Relaxed crystal structures

Mg2GeSiN4 (I-42m), relaxed in HSE06:
{"group": "I-42m", "cell": {"a": 4.309, "c": 9.472}, "sites": [["Si", "2a", 0, 0, 0], ["Mg", "4d", 0, 0.5, 0.25], ["Ge", "2b", 0, 0, 0.5], ["N", "8i", 0.238, 0.238, 0.1068]]}
